Relaxed surfaces of ZnSnF6 (R-3)

Miller indices refer to the conventional cell with roughly a = 5.1 Å, c = 13.8 Å. A slab's termination, or an adsorbate's site, needn't be the most stable one. Unless it was free, the lattice is the bulk crystal's, which may come from another functional.

A (01-12) slab (18 F, 3 Sn and 3 Zn atoms), relaxed in r2SCAN+rVV10:
24
Lattice="5.0077 0 0 0 5.4862 0 0 0 25.2956" pbc="T T F"
F 0.677 0.274 7.114
F 3.971 2.13 8.37
F 3.331 4.884 8.434
Sn 4.963 0.463 8.855
Zn 2.503 3.23 9.067
F 1.514 1.578 9.42
F 0.853 4.255 9.441
F 4.322 0.675 10.726
F 3.296 3.439 10.865
F 0.921 2.616 12.097
F 1.619 5.335 12.099
Zn 0 0.915 12.648
Sn 2.504 3.658 12.648
F 3.389 1.982 13.196
F 4.086 4.701 13.198
F 1.712 3.878 14.43
F 0.686 1.156 14.569
F 3.494 0.252 15.876
F 4.155 3.061 15.854
Zn 2.505 4.087 16.229
Sn 0.045 1.367 16.441
F 1.677 2.433 16.862
F 1.036 5.187 16.926
F 4.331 1.556 18.182

A (2-1-16) slab (42 F, 7 Sn and 7 Zn atoms), relaxed in r2SCAN+rVV10:
56
Lattice="7.428 0 0 -3.376 7.9896 0 0 0 27.3951" pbc="T T F"
F 4.798 5.34 7.037
F 7.295 0.131 7.2
F 2.279 6.139 8.175
Sn 4.272 6.639 8.32
F -1.187 7.156 8.63
Zn 0.518 6.368 8.788
F -0.047 4.541 8.925
F 1.077 1.957 8.967
F 4.508 5.139 9.686
F 5.858 2.602 10.03
F 3.758 7.66 9.964
Sn 0.348 3.125 10.267
Zn 4.069 3.37 10.364
F 2.176 3.937 10.494
F 1.009 6.892 10.592
F 3.443 1.475 10.67
F 0.631 1.811 11.72
F -0.258 4.385 11.688
F -1.455 7.327 11.714
Zn 4.054 7.916 11.903
Sn 3.716 0.073 12.049
F 5.576 0.672 12.277
F 4.411 3.496 12.313
F 3.401 6.066 12.307
F 0.655 6.575 13.31
F 3.063 1.258 13.469
F 1.88 4.021 13.463
Zn 0 4.708 13.698
Sn 3.714 4.708 13.698
F 0.313 0.169 13.926
F -1.88 5.395 13.932
F -0.655 2.841 14.085
F 5.228 0.755 15.118
F 4.027 3.35 15.089
F 3.017 5.92 15.082
Sn -0.34 1.354 15.346
Zn 3.374 1.5 15.492
F 1.455 2.089 15.681
F 0.258 5.031 15.707
F -0.631 7.605 15.675
F 3.985 7.941 16.725
F -1.009 2.524 16.803
F -2.176 5.479 16.901
Zn 3.359 6.046 17.031
Sn -0.348 6.291 17.128
F 3.67 1.756 17.431
F 1.57 6.814 17.365
F 2.92 4.277 17.709
F -1.077 7.459 18.429
F 0.047 4.875 18.47
Zn -0.518 3.049 18.608
F 1.187 2.26 18.765
Sn 3.156 2.778 19.075
F 5.149 3.277 19.22
F 3.509 1.296 20.195
F 2.63 4.076 20.358

A (11-26) slab (42 F, 7 Sn and 7 Zn atoms), relaxed in r2SCAN+rVV10:
56
Lattice="7.428 0 0 -3.376 7.9896 0 0 0 28.3819" pbc="T T F"
F 4.675 2.286 7.026
F 2.447 2.442 8.743
F 3.887 0.045 8.761
Sn 4.414 1.874 8.851
F 1.236 5.118 8.87
F 6.413 1.416 9.016
F 4.92 3.773 9.328
Zn 0.74 1.998 9.379
F 1.337 0.589 10.6
F -0.909 5.838 10.571
F 0.281 3.345 10.671
Sn 0.983 5.226 10.747
Zn 4.755 4.989 10.836
F 4.223 1.741 10.859
F 2.858 4.546 11.002
F 1.694 7.03 11.099
F 4.416 6.536 12.096
F 6.648 1.098 12.236
F 5.473 3.873 12.281
Zn 4.717 0.53 12.368
Sn 1.02 0.359 12.551
F 0.745 4.968 12.704
F -0.49 7.741 12.714
F 1.662 2.202 12.88
F 4.418 1.882 13.834
F 3.234 4.379 13.9
F 2.014 7.327 13.92
Zn 1.352 3.71 14.191
Sn 5.066 3.71 14.191
F 0.69 0.093 14.462
F -0.53 3.041 14.482
F -1.714 5.538 14.548
F 1.042 5.218 15.502
F 1.959 2.452 15.677
F -0.182 7.668 15.668
Sn 1.684 7.061 15.831
Zn -2.013 6.89 16.014
F 4.659 3.547 16.101
F 3.484 6.322 16.146
F 5.716 0.884 16.286
F 1.01 0.39 17.283
F -0.154 2.874 17.38
Zn 5.377 2.431 17.546
F -1.519 5.679 17.522
Sn 1.721 2.193 17.635
F 2.423 4.075 17.711
F 3.613 1.582 17.811
F 1.367 6.831 17.782
Zn 1.964 5.422 19.003
F 5.212 3.647 19.053
F 3.719 6.004 19.366
F 1.468 2.302 19.511
Sn -1.71 5.546 19.531
F 0.257 4.978 19.639
F -1.183 7.375 19.621
F -1.971 5.134 21.356

A (10-14) slab (24 F, 4 Sn and 4 Zn atoms), relaxed in r2SCAN+rVV10:
32
Lattice="5.0077 0 0 0 7.428 0 0 0 25.921" pbc="T T F"
F 4.091 4.008 7.006
F 1.617 5.059 7.95
Sn 4.986 4.369 8.629
F 0.542 2.36 8.67
F 4.351 6.342 8.767
Zn 0.102 0.595 9.155
F 3.425 3.747 9.717
F 1.773 0.002 9.948
F 0.794 4.577 10.467
F 4.144 1 10.802
Zn 2.456 4.058 11.406
F 1.778 2.139 11.607
F 3.23 5.918 11.632
Sn 2.54 0.328 11.758
F 4.073 3.377 12.462
F 0.924 7.117 12.672
F 1.58 4.363 13.249
F 3.438 0.675 13.459
Sn 4.971 3.724 14.163
F 0.726 1.913 14.314
F 4.281 5.562 14.289
Zn 0.048 7.422 14.515
F 3.367 3.052 15.119
F 1.71 6.903 15.454
F 0.731 4.05 15.973
F 4.087 0.305 16.204
Zn 2.401 3.457 16.766
F 3.161 5.138 17.154
F 1.962 1.692 17.251
Sn 2.526 7.111 17.292
F 0.887 6.421 17.971
F 3.42 0.044 18.915

A (11-20) slab (30 F, 5 Sn and 5 Zn atoms), relaxed in r2SCAN+rVV10:
40
Lattice="5.4862 0 0 0.9153 7.3714 0 0 0 27.4992" pbc="T T F"
F 4.945 3.41 6.968
F 2.175 3.115 7.9
F 6.172 5.694 8.039
Sn 0.478 3.697 8.533
Zn 1.021 7.263 9.004
F 5.588 1.757 9.164
F 4.366 4.214 9.617
F 2.824 6.867 9.613
F 1.447 4.179 10.241
F 3.009 1.781 10.544
F 5.39 6.808 10.536
Zn 3.18 3.705 11.12
Sn 2.761 0.006 11.337
F 3.373 5.551 11.975
F 1.011 0.537 12.067
F 4.845 3.173 12.195
F 2.094 3.177 12.775
F 3.727 0.555 12.957
F 6.102 5.532 13.044
Zn 0 0 13.75
Sn 0.458 3.686 13.75
F 0.3 1.839 14.455
F 2.674 6.817 14.542
F 4.307 4.195 14.724
F 1.556 4.199 15.304
F 5.39 6.834 15.433
F 3.028 1.821 15.524
Sn 3.64 7.365 16.162
Zn 3.222 3.666 16.379
F 1.011 0.563 16.964
F 3.392 5.591 16.955
F 4.955 3.192 17.259
F 3.577 0.504 17.886
F 2.036 3.157 17.882
F 0.814 5.615 18.336
Zn 5.38 0.109 18.495
Sn 5.923 3.674 18.966
F 0.229 1.677 19.46
F 4.227 4.256 19.6
F 1.456 3.961 20.531

A (0001) slab (36 F, 6 Sn and 6 Zn atoms), relaxed in r2SCAN+rVV10:
48
Lattice="5.0077 0 0 0 8.6736 0 0 0 28.2676" pbc="T T F"
F 3.364 0.292 8.424
F 0.896 1.398 8.375
F 3.579 3.053 8.385
F 3.498 5.731 8.356
F 0.842 7.056 8.429
F 1.117 4.055 8.566
Sn 0.079 5.454 9.347
Zn 0.031 8.566 9.344
Sn 2.524 1.835 9.361
F 1.748 0.175 10.504
F 4.212 7.118 10.524
F 4.139 1.481 10.602
F 4.246 4.312 10.742
F 1.53 5.849 10.686
F 1.701 2.828 10.831
Zn 2.533 7.218 11.691
Zn 4.989 2.891 11.886
F 3.209 5.752 12.945
F 3.46 8.557 12.898
F 0.735 1.461 13.042
F 3.356 2.936 13.031
F 0.87 4.261 13.045
F 0.949 7.413 12.952
Sn 0 0 14.134
Sn 2.504 4.337 14.134
F 4.137 4.413 15.223
F 1.651 5.737 15.237
F 4.273 7.213 15.226
F 4.059 1.26 15.316
F 1.799 2.922 15.323
F 1.547 0.117 15.37
Zn 0.018 5.783 16.382
Zn 2.475 1.456 16.576
F 3.307 5.845 17.437
F 0.762 4.362 17.525
F 3.478 2.825 17.582
F 0.796 1.556 17.744
F 0.868 7.193 17.666
F 3.26 8.498 17.764
Zn 4.977 0.108 18.924
Sn 4.929 3.219 18.92
Sn 2.483 6.838 18.907
F 3.89 4.619 19.702
F 4.166 1.618 19.838
F 1.644 8.382 19.844
F 1.51 2.943 19.912
F 1.429 5.62 19.883
F 4.112 7.276 19.892
